Relaxed structures from a DFT study of these cases:
- HfCl4 adsorbed on a full inhibitor layer of trimethoxy(propyl)silane (bound by Si(nPr)(OMe)3 + H* → SiC5H13O2* + CH4O; 1.8 per nm²) on TiN(111), with a full layer of O in the places of the next N, and H on one O in three
- the reaction O-H* + HfCl4 → O-HfCl3* + HCl at a full inhibitor layer of trimethoxy(propyl)silane (bound by Si(nPr)(OMe)3 + H* → SiC5H13O2* + CH4O; 1.8 per nm²) on TiN(111), with a full layer of O in the places of the next N, and H on one O in three
- the reaction O-[C5H13O2Si]* + HfCl4 → O-HfCl3* + [C5H13O2Si]Cl at a full inhibitor layer of trimethoxy(propyl)silane (bound by Si(nPr)(OMe)3 + H* → SiC5H13O2* + CH4O; 1.8 per nm²) on TiN(111), with a full layer of O in the places of the next N, and H on one O in three
- HfCl4 adsorbed on a full inhibitor layer of trimethoxy(propyl)silane (bound by Si(nPr)(OMe)3 + H* → SiC5H13O2* + CH4O; 1.8 per nm²), less one molecule per cell, on TiN(111), with a full layer of O in the places of the next N, and H on one O in three
- the reaction O-H* + HfCl4 → O-HfCl3* + HCl at a full inhibitor layer of trimethoxy(propyl)silane (bound by Si(nPr)(OMe)3 + H* → SiC5H13O2* + CH4O; 1.8 per nm²), less one molecule per cell, on TiN(111), with a full layer of O in the places of the next N, and H on one O in three

They can include metastable forms and reference structures, such as a clean host or a free molecule. Learned potentials proposed many of the starting structures, and made any amorphous part.

A slab (C15Cl3H42HfN63O48Si3Ti84), relaxed in r2SCAN+rVV10 with the first 84 atoms held:
259
Lattice="13.6884 0 0 -6.8442 11.8545 0 0 0 30" pbc="T T F"
O 4.563 0 6
O 1.629 0.565 6
O 12.385 1.129 6
O 9.452 1.694 6
O 6.518 2.258 6
O 3.585 2.823 6
O 0.652 3.387 6
O -2.281 3.952 6
O 8.474 4.516 6
O 5.541 5.081 6
O 2.607 5.645 6
O -0.326 6.21 6
O -3.259 6.774 6
O 7.496 7.339 6
O 4.563 7.903 6
O 1.63 8.467 6
O -1.304 9.032 6
O -4.237 9.597 6
O 6.518 10.161 6
O 3.585 10.726 6
O 0.652 11.29 6
Ti 9.126 0 6.95
Ti 6.192 0.565 6.95
Ti 3.259 1.129 6.95
Ti 0.326 1.694 6.95
Ti 11.081 2.258 6.95
Ti 8.148 2.823 6.95
Ti 5.215 3.387 6.95
Ti 2.281 3.952 6.95
Ti -0.652 4.516 6.95
Ti 10.103 5.081 6.95
Ti 7.17 5.645 6.95
Ti 4.237 6.21 6.95
Ti 1.304 6.774 6.95
Ti -1.63 7.339 6.95
Ti -4.563 7.903 6.95
Ti 6.192 8.467 6.95
Ti 3.259 9.032 6.95
Ti 0.326 9.597 6.95
Ti -2.607 10.161 6.95
Ti -5.541 10.726 6.95
Ti 5.215 11.29 6.95
N 0 0 8.169
N 10.755 0.565 8.169
N 7.822 1.129 8.169
N 4.889 1.694 8.169
N 1.956 2.258 8.169
N -0.978 2.823 8.169
N 9.777 3.387 8.169
N 6.844 3.952 8.169
N 3.911 4.516 8.169
N 0.978 5.081 8.169
N -1.956 5.645 8.169
N 8.8 6.21 8.169
N 5.866 6.774 8.169
N 2.933 7.339 8.169
N 0 7.903 8.169
N -2.933 8.467 8.169
N 7.822 9.032 8.169
N 4.889 9.597 8.169
N 1.956 10.161 8.169
N -0.978 10.726 8.169
N -3.911 11.29 8.169
Ti 4.563 0 9.389
Ti 1.629 0.565 9.389
Ti 12.385 1.129 9.389
Ti 9.452 1.694 9.389
Ti 6.518 2.258 9.389
Ti 3.585 2.823 9.389
Ti 0.652 3.387 9.389
Ti -2.281 3.952 9.389
Ti 8.474 4.516 9.389
Ti 5.541 5.081 9.389
Ti 2.607 5.645 9.389
Ti -0.326 6.21 9.389
Ti -3.259 6.774 9.389
Ti 7.496 7.339 9.389
Ti 4.563 7.903 9.389
Ti 1.63 8.467 9.389
Ti -1.304 9.032 9.389
Ti -4.237 9.597 9.389
Ti 6.518 10.161 9.389
Ti 3.585 10.726 9.389
Ti 0.652 11.29 9.389
N 6.202 0.568 10.605
N 3.264 1.124 10.612
N 0.323 1.694 10.615
N 11.081 2.254 10.612
N 8.148 2.823 10.614
N 5.216 3.397 10.615
N 2.286 3.946 10.612
N -0.645 4.519 10.606
N 10.106 5.08 10.615
N 7.169 5.645 10.616
N 4.241 6.208 10.617
N 1.311 6.779 10.618
N -1.629 7.341 10.611
N 9.121 7.897 10.615
N 6.195 8.469 10.618
N 3.263 9.032 10.618
N 0.327 9.595 10.605
N -2.607 10.157 10.602
N -5.541 10.725 10.618
N 5.218 11.287 10.618
N 2.284 11.849 10.609
Ti 10.748 0.569 11.834
Ti 7.835 1.126 11.849
Ti 4.904 1.697 11.805
Ti 1.965 2.243 11.826
Ti -0.989 2.835 11.824
Ti 9.778 3.389 11.83
Ti 0.995 5.089 11.822
Ti -1.945 5.641 11.832
Ti 2.952 7.331 11.837
Ti 0.009 7.91 11.827
Ti -2.939 8.478 11.849
Ti 7.834 9.028 11.838
Ti 1.942 10.146 11.844
Ti -0.966 10.73 11.809
Ti -3.909 11.278 11.845
Ti -6.837 11.845 11.844
Ti 6.859 3.944 11.856
Ti 3.906 4.521 11.863
Ti 8.795 6.201 11.853
Ti 5.875 6.79 11.852
Ti 4.889 9.582 11.851
N 4.561 0.002 13.026
N 0.674 11.294 13.04
N 1.621 0.566 13.057
N 12.401 1.113 13.061
N 9.459 1.697 13.074
N 6.514 2.275 13.058
N 3.594 2.826 13.063
N 0.659 3.386 13.061
N -2.27 3.943 13.055
N 8.478 4.528 13.077
N 5.532 5.06 13.079
N 2.611 5.636 13.073
N -0.335 6.206 13.053
N -3.268 6.772 13.05
N 7.493 7.336 13.088
N 4.544 7.891 13.086
N 1.626 8.47 13.076
N -1.287 9.022 13.052
N -4.253 9.608 13.056
N 6.536 10.155 13.093
N 3.61 10.722 13.06
Ti 6.187 0.555 14.145
Ti 3.235 1.162 14.211
Ti 11.124 2.214 14.236
Ti 8.144 2.857 14.218
Ti 10.159 5.071 14.207
Ti 1.289 6.73 14.183
Ti -4.541 7.941 14.216
Ti -2.613 10.116 14.198
Ti 0.335 1.692 14.311
Ti 5.216 3.363 14.339
Ti 2.267 3.962 14.324
Ti -0.646 4.513 14.302
Ti 7.098 5.609 14.277
Ti 4.265 6.171 14.274
Ti -1.71 7.32 14.273
Ti 6.139 8.436 14.259
Ti 3.258 9.086 14.272
Ti 0.305 9.683 14.251
Ti -5.49 10.772 14.28
Ti 5.231 11.279 14.346
Ti 2.338 11.81 14.252
O 10.775 0.55 15.249
O 1.957 2.252 15.239
O -0.971 2.824 15.225
O -2.925 8.471 15.225
O 1.931 10.158 15.248
O 0.007 0.005 15.253
O 7.838 1.124 15.326
O 6.854 3.923 15.264
O 3.904 4.484 15.262
O 0.972 5.079 15.256
O -1.935 5.653 15.251
O 8.814 6.21 15.337
O 5.87 6.755 15.275
O -0.035 7.919 15.312
O 4.896 9.599 15.262
O -1.039 10.807 15.345
O 4.886 1.569 15.372
O -3.762 11.331 15.399
O 9.839 3.396 15.494
O 2.856 7.353 15.52
O 7.812 9.006 15.506
H 7.738 1.1 16.309
H 8.871 6.362 16.307
H 0.185 7.779 16.284
Hf -2.257 11.825 16.851
Si 9.914 3.492 17.173
Si 2.7 7.404 17.19
Si 7.82 8.968 17.199
H 5.816 7.655 17.352
H 0.793 0.49 17.526
H -0.246 3.121 17.451
H -1.776 4.885 17.476
H 4.42 5.678 17.467
O 1.06 7.366 17.478
O 8.922 7.791 17.503
H 3.221 10.814 17.5
O 8.858 4.642 17.647
H 6.894 5.254 17.607
O 9.447 2.007 17.666
H 2.786 4.011 17.652
O -5.371 10.414 17.739
O 3.254 8.779 17.82
H 5.468 9.297 17.754
H 1.63 10.1 17.804
H 12.273 1.927 17.921
H 7.108 3.521 17.918
C 6.194 8.503 17.929
Cl 6.6 0.777 17.981
C -2.166 3.986 17.96
C 3.547 6.001 18.041
C 7.516 4.514 18.115
Cl -2.109 9.818 18.111
C 2.686 10.055 18.077
H 6.398 11.196 18.059
Cl 3.255 1.328 18.235
C -1.053 2.933 18.159
C -6.238 11.475 18.15
C 2.677 4.783 18.415
H 1.614 5.041 18.423
H -3.149 7.155 18.579
C -4.172 7.483 18.764
C 0.562 7.453 18.821
H 11.172 4.323 18.947
H -0.329 6.827 18.89
H 3.947 6.445 18.959
C 9.523 1.673 19.052
H 0.299 8.484 19.054
H 2.795 10.263 19.144
H 8.989 0.738 19.201
H 7.495 4.708 19.191
H 8.964 6.675 19.244
H -6.016 11.722 19.188
H 10.564 1.552 19.361
C 6.21 8.123 19.419
H -4.144 8.362 19.408
H 1.308 7.089 19.533
C -0.49 2.956 19.575
H 6.825 7.23 19.564
H 0.33 2.244 19.687
H 9.048 2.438 19.675
H 5.193 7.831 19.696
H -0.101 3.948 19.821
H 4.125 3.923 19.779
C 3.078 4.238 19.78
H 2.478 3.375 20.065
H 7.683 9.547 20.183
H -1.256 2.713 20.317
H 6.013 10.092 20.305
C 6.661 9.216 20.38
H 2.959 5.005 20.552
H 6.62 8.86 21.411

A slab (C10Cl4H31HfN63O46Si2Ti84), relaxed in r2SCAN+rVV10 with the first 84 atoms held:
241
Lattice="13.6884 0 0 -6.8442 11.8545 0 0 0 27.5" pbc="T T F"
O 4.563 0 6
O 1.629 0.565 6
O 12.385 1.129 6
O 9.452 1.694 6
O 6.518 2.258 6
O 3.585 2.823 6
O 0.652 3.387 6
O -2.281 3.952 6
O 8.474 4.516 6
O 5.541 5.081 6
O 2.607 5.645 6
O -0.326 6.21 6
O -3.259 6.774 6
O 7.496 7.339 6
O 4.563 7.903 6
O 1.63 8.467 6
O -1.304 9.032 6
O -4.237 9.597 6
O 6.518 10.161 6
O 3.585 10.726 6
O 0.652 11.29 6
Ti 9.126 0 6.95
Ti 6.192 0.565 6.95
Ti 3.259 1.129 6.95
Ti 0.326 1.694 6.95
Ti 11.081 2.258 6.95
Ti 8.148 2.823 6.95
Ti 5.215 3.387 6.95
Ti 2.281 3.952 6.95
Ti -0.652 4.516 6.95
Ti 10.103 5.081 6.95
Ti 7.17 5.645 6.95
Ti 4.237 6.21 6.95
Ti 1.304 6.774 6.95
Ti -1.63 7.339 6.95
Ti -4.563 7.903 6.95
Ti 6.192 8.467 6.95
Ti 3.259 9.032 6.95
Ti 0.326 9.597 6.95
Ti -2.607 10.161 6.95
Ti -5.541 10.726 6.95
Ti 5.215 11.29 6.95
N 0 0 8.169
N 10.755 0.565 8.169
N 7.822 1.129 8.169
N 4.889 1.694 8.169
N 1.956 2.258 8.169
N -0.978 2.823 8.169
N 9.777 3.387 8.169
N 6.844 3.952 8.169
N 3.911 4.516 8.169
N 0.978 5.081 8.169
N -1.956 5.645 8.169
N 8.8 6.21 8.169
N 5.866 6.774 8.169
N 2.933 7.339 8.169
N 0 7.903 8.169
N -2.933 8.467 8.169
N 7.822 9.032 8.169
N 4.889 9.597 8.169
N 1.956 10.161 8.169
N -0.978 10.726 8.169
N -3.911 11.29 8.169
Ti 4.563 0 9.389
Ti 1.629 0.565 9.389
Ti 12.385 1.129 9.389
Ti 9.452 1.694 9.389
Ti 6.518 2.258 9.389
Ti 3.585 2.823 9.389
Ti 0.652 3.387 9.389
Ti -2.281 3.952 9.389
Ti 8.474 4.516 9.389
Ti 5.541 5.081 9.389
Ti 2.607 5.645 9.389
Ti -0.326 6.21 9.389
Ti -3.259 6.774 9.389
Ti 7.496 7.339 9.389
Ti 4.563 7.903 9.389
Ti 1.63 8.467 9.389
Ti -1.304 9.032 9.389
Ti -4.237 9.597 9.389
Ti 6.518 10.161 9.389
Ti 3.585 10.726 9.389
Ti 0.652 11.29 9.389
N 6.197 0.557 10.611
N 3.263 1.122 10.613
N 0.322 1.699 10.608
N 11.082 2.257 10.609
N 8.147 2.82 10.611
N 5.217 3.39 10.608
N 2.281 3.956 10.61
N -0.653 4.519 10.612
N 10.107 5.083 10.617
N 7.18 5.652 10.614
N 4.242 6.21 10.61
N 1.3 6.78 10.615
N -1.624 7.34 10.623
N -4.559 7.897 10.618
N 6.198 8.472 10.61
N 3.267 9.028 10.611
N 0.327 9.594 10.609
N -2.608 10.15 10.614
N -5.537 10.726 10.613
N 5.217 11.288 10.611
N 2.28 11.846 10.607
Ti 0.005 0 11.83
Ti 10.742 0.57 11.832
Ti 7.84 1.123 11.826
Ti 4.905 1.692 11.818
Ti 1.958 2.247 11.802
Ti -0.989 2.829 11.837
Ti 9.775 3.385 11.819
Ti 6.863 3.96 11.833
Ti 3.907 4.52 11.85
Ti 0.983 5.09 11.827
Ti 5.868 6.786 11.832
Ti 2.934 7.337 11.825
Ti -2.933 8.458 11.85
Ti 7.839 9.03 11.849
Ti 4.899 9.591 11.842
Ti 1.959 10.141 11.836
Ti -0.98 10.708 11.849
Ti -3.896 11.278 11.841
Ti -1.959 5.655 11.861
Ti 8.815 6.203 11.875
Ti 0.004 7.911 11.861
N 12.404 1.13 13.047
N 3.59 2.833 13.047
N 5.548 5.062 13.048
N 3.6 10.723 13.047
N 4.552 0.003 13.053
N 1.627 0.57 13.06
N 9.456 1.695 13.061
N 6.512 2.254 13.051
N 0.659 3.39 13.06
N -2.27 3.948 13.062
N 8.484 4.524 13.071
N 2.613 5.644 13.056
N -0.329 6.2 13.078
N -3.262 6.776 13.091
N 7.508 7.327 13.073
N 4.568 7.9 13.067
N 1.617 8.459 13.066
N -1.291 9.015 13.084
N -4.234 9.605 13.075
N 6.505 10.154 13.067
N 0.655 11.301 13.06
Ti 3.262 1.206 14.232
Ti 11.114 2.213 14.233
Ti 8.121 2.848 14.177
Ti 10.157 5.063 14.226
Ti 4.288 6.182 14.227
Ti 1.318 6.725 14.214
Ti 3.221 9.051 14.186
Ti -2.563 10.158 14.217
Ti -5.608 10.71 14.245
Ti 2.326 11.802 14.24
Ti 6.116 0.533 14.264
Ti 0.339 1.7 14.314
Ti 5.217 3.392 14.325
Ti 2.279 3.957 14.286
Ti -0.646 4.523 14.338
Ti 7.105 5.619 14.265
Ti -1.659 7.305 14.262
Ti -4.58 7.953 14.254
Ti 6.256 8.427 14.264
Ti 0.352 9.663 14.27
Ti 5.229 11.361 14.263
O 4.9 1.7 15.243
O 1.958 2.263 15.245
O -0.968 2.824 15.231
O 3.917 4.505 15.228
O -0.972 10.729 15.234
O 0.009 0.017 15.251
O 10.747 0.561 15.259
O 7.806 1.117 15.316
O 6.85 3.929 15.25
O 0.981 5.075 15.256
O -1.95 5.619 15.262
O 5.867 6.777 15.271
O 7.821 9.047 15.267
O 4.888 9.611 15.33
O 1.979 10.152 15.257
O -3.908 11.324 15.328
O 8.804 6.188 15.377
O 0.03 7.906 15.392
O 9.786 3.323 15.486
O 2.976 7.32 15.493
O -2.942 8.512 15.533
H 8.009 1.313 16.275
H 8.781 6.057 16.349
H 4.648 9.409 16.278
H -3.984 11.308 16.318
H 0.227 7.878 16.355
H 12.107 1.369 17.219
Si 9.699 3.203 17.164
H 2.19 4.485 17.222
Si 3.133 7.334 17.158
H 4.634 5.448 17.338
H -1.766 4.015 17.405
O 8.829 1.837 17.512
O 4.167 8.579 17.544
Hf -2.956 8.682 17.531
H 0.392 2.859 17.551
H 4.158 3.026 17.645
O 8.733 4.448 17.578
H 9.996 0.121 17.718
H 6.001 7.579 17.729
O 1.636 7.748 17.667
H 6.765 3.82 17.8
C 3.778 5.785 17.933
C 11.353 3.271 17.974
C 12.187 1.985 18.117
C 2.787 4.627 18.123
H 6.018 9.316 18.066
Cl -4.274 10.682 18.146
C 9.197 0.651 18.238
Cl -1.706 6.756 18.16
C 5.448 8.396 18.191
Cl -1.074 9.993 18.191
H 8.31 0.019 18.289
Cl 8.78 7.523 18.312
C -0.034 2.289 18.379
C 7.545 4.332 18.366
H 0.546 1.369 18.485
C 3.503 3.328 18.467
H 2.798 2.514 18.641
H 7.218 5.341 18.612
H 11.79 1.383 18.939
H 2.073 4.887 18.912
H 4.199 6.065 18.908
H 11.202 3.737 18.956
C 1.471 8.001 19.073
H 9.513 0.914 19.247
H 0.091 2.88 19.291
H 7.741 3.788 19.293
H 0.421 7.869 19.315
H 5.304 8.204 19.255
H 1.776 9.023 19.3
H 4.118 3.441 19.365
H 2.069 7.3 19.665

A slab (C10Cl4H31HfN63O46Si2Ti84), relaxed in r2SCAN+rVV10 with the first 84 atoms held:
241
Lattice="13.6884 0 0 -6.8442 11.8545 0 0 0 27.5" pbc="T T F"
O 4.563 0 6
O 1.629 0.565 6
O 12.385 1.129 6
O 9.452 1.694 6
O 6.518 2.258 6
O 3.585 2.823 6
O 0.652 3.387 6
O -2.281 3.952 6
O 8.474 4.516 6
O 5.541 5.081 6
O 2.607 5.645 6
O -0.326 6.21 6
O -3.259 6.774 6
O 7.496 7.339 6
O 4.563 7.903 6
O 1.63 8.467 6
O -1.304 9.032 6
O -4.237 9.597 6
O 6.518 10.161 6
O 3.585 10.726 6
O 0.652 11.29 6
Ti 9.126 0 6.95
Ti 6.192 0.565 6.95
Ti 3.259 1.129 6.95
Ti 0.326 1.694 6.95
Ti 11.081 2.258 6.95
Ti 8.148 2.823 6.95
Ti 5.215 3.387 6.95
Ti 2.281 3.952 6.95
Ti -0.652 4.516 6.95
Ti 10.103 5.081 6.95
Ti 7.17 5.645 6.95
Ti 4.237 6.21 6.95
Ti 1.304 6.774 6.95
Ti -1.63 7.339 6.95
Ti -4.563 7.903 6.95
Ti 6.192 8.467 6.95
Ti 3.259 9.032 6.95
Ti 0.326 9.597 6.95
Ti -2.607 10.161 6.95
Ti -5.541 10.726 6.95
Ti 5.215 11.29 6.95
N 0 0 8.169
N 10.755 0.565 8.169
N 7.822 1.129 8.169
N 4.889 1.694 8.169
N 1.956 2.258 8.169
N -0.978 2.823 8.169
N 9.777 3.387 8.169
N 6.844 3.952 8.169
N 3.911 4.516 8.169
N 0.978 5.081 8.169
N -1.956 5.645 8.169
N 8.8 6.21 8.169
N 5.866 6.774 8.169
N 2.933 7.339 8.169
N 0 7.903 8.169
N -2.933 8.467 8.169
N 7.822 9.032 8.169
N 4.889 9.597 8.169
N 1.956 10.161 8.169
N -0.978 10.726 8.169
N -3.911 11.29 8.169
Ti 4.563 0 9.389
Ti 1.629 0.565 9.389
Ti 12.385 1.129 9.389
Ti 9.452 1.694 9.389
Ti 6.518 2.258 9.389
Ti 3.585 2.823 9.389
Ti 0.652 3.387 9.389
Ti -2.281 3.952 9.389
Ti 8.474 4.516 9.389
Ti 5.541 5.081 9.389
Ti 2.607 5.645 9.389
Ti -0.326 6.21 9.389
Ti -3.259 6.774 9.389
Ti 7.496 7.339 9.389
Ti 4.563 7.903 9.389
Ti 1.63 8.467 9.389
Ti -1.304 9.032 9.389
Ti -4.237 9.597 9.389
Ti 6.518 10.161 9.389
Ti 3.585 10.726 9.389
Ti 0.652 11.29 9.389
N 6.198 0.557 10.612
N 3.265 1.123 10.614
N 0.322 1.699 10.61
N 11.081 2.255 10.611
N 8.147 2.82 10.614
N 5.217 3.391 10.611
N 2.281 3.956 10.611
N -0.653 4.518 10.614
N 10.107 5.082 10.617
N 7.179 5.652 10.615
N 4.242 6.209 10.611
N 1.299 6.779 10.616
N -1.624 7.339 10.622
N -4.559 7.897 10.617
N 6.198 8.472 10.612
N 3.266 9.029 10.613
N 0.328 9.594 10.611
N -2.607 10.151 10.614
N -5.538 10.728 10.612
N 5.216 11.288 10.613
N 2.281 11.846 10.609
Ti 0.005 0.001 11.829
Ti 10.743 0.567 11.838
Ti 7.841 1.124 11.83
Ti 4.908 1.693 11.821
Ti 1.959 2.247 11.805
Ti -0.99 2.829 11.841
Ti 9.776 3.385 11.823
Ti 6.863 3.959 11.837
Ti 0.984 5.088 11.825
Ti 5.866 6.786 11.833
Ti 2.933 7.336 11.825
Ti -2.931 8.459 11.848
Ti 7.839 9.031 11.845
Ti 4.897 9.59 11.844
Ti 1.961 10.141 11.838
Ti -0.978 10.71 11.849
Ti -3.895 11.28 11.839
Ti 3.907 4.521 11.854
Ti -1.959 5.653 11.861
Ti 8.815 6.203 11.874
Ti 0.003 7.909 11.861
N 4.554 0.005 13.054
N 1.628 0.572 13.06
N 12.403 1.13 13.052
N 9.456 1.694 13.066
N 6.514 2.254 13.057
N 3.591 2.834 13.05
N 0.658 3.39 13.063
N -2.271 3.946 13.067
N 8.485 4.523 13.074
N 5.546 5.064 13.053
N 2.613 5.644 13.059
N -0.331 6.198 13.078
N -3.263 6.775 13.086
N 7.508 7.327 13.069
N 4.567 7.9 13.071
N 1.618 8.459 13.067
N -1.291 9.016 13.081
N -4.232 9.609 13.07
N 6.505 10.153 13.066
N 3.602 10.72 13.052
N 0.656 11.3 13.063
Ti 3.262 1.208 14.232
Ti 11.112 2.211 14.239
Ti 8.122 2.846 14.185
Ti 10.159 5.065 14.226
Ti 4.285 6.182 14.234
Ti 1.312 6.721 14.208
Ti -4.577 7.956 14.241
Ti 3.222 9.048 14.193
Ti -2.563 10.16 14.214
Ti -5.607 10.715 14.242
Ti 2.326 11.799 14.243
Ti 6.119 0.536 14.268
Ti 0.335 1.702 14.317
Ti 5.217 3.392 14.326
Ti 2.277 3.957 14.292
Ti -0.648 4.525 14.34
Ti 7.105 5.618 14.264
Ti -1.666 7.306 14.26
Ti 6.264 8.424 14.267
Ti 0.346 9.661 14.27
Ti 5.231 11.357 14.267
O 4.901 1.699 15.246
O 1.959 2.262 15.247
O -0.967 2.823 15.235
O 3.916 4.508 15.232
O -0.974 10.731 15.234
O 0.012 0.016 15.251
O 10.748 0.552 15.259
O 7.818 1.112 15.329
O 6.853 3.933 15.255
O 0.981 5.073 15.261
O -1.949 5.624 15.268
O 5.87 6.779 15.266
O 7.826 9.055 15.251
O 1.971 10.147 15.26
O -3.911 11.323 15.33
O 8.807 6.199 15.37
O 0.015 7.899 15.383
O 4.903 9.59 15.35
O 9.776 3.335 15.499
O 2.944 7.326 15.488
O -2.951 8.517 15.528
H 8.048 1.276 16.287
H 8.813 6.151 16.349
H 0.203 7.829 16.348
H 4.717 9.402 16.304
H -3.964 11.337 16.322
H 12.017 1.353 17.19
Si 9.717 3.292 17.175
H 4.751 5.715 17.247
Si 3.007 7.38 17.159
H 2.403 4.508 17.326
H -1.682 3.983 17.393
O 8.851 1.911 17.503
H 4.543 3.241 17.538
Hf -3.023 8.713 17.522
H 0.395 2.681 17.634
H 6.953 5.374 17.61
O 1.442 7.455 17.645
O 3.76 8.797 17.555
H 3.471 10.841 17.574
O 8.847 4.569 17.676
C 3.917 5.958 17.911
C 11.384 3.288 17.965
H 6.995 3.644 17.968
H 2.046 9.897 18.046
C 12.109 1.94 18.106
C 7.497 4.596 18.144
Cl 8.545 7.758 18.122
Cl -0.979 9.84 18.124
C 3.132 9.96 18.124
C 3.072 4.697 18.169
Cl -4.083 10.827 18.215
Cl -2.019 6.705 18.267
C -0.103 2.127 18.434
C 3.93 3.463 18.414
H 0.407 1.167 18.542
H 3.312 2.584 18.613
H 7.675 0.857 18.812
C 8.586 1.455 18.836
H 4.379 6.308 18.843
H 11.63 1.349 18.896
H 11.268 3.762 18.947
H 2.425 4.865 19.033
C 1.162 7.313 19.051
H 9.416 0.841 19.189
H 7.499 4.837 19.208
H 0.679 6.353 19.221
H 3.435 10.041 19.169
H 4.595 3.61 19.269
H 0.492 8.116 19.347
H 0.026 2.69 19.362
H 8.444 2.295 19.519
H 2.083 7.366 19.641
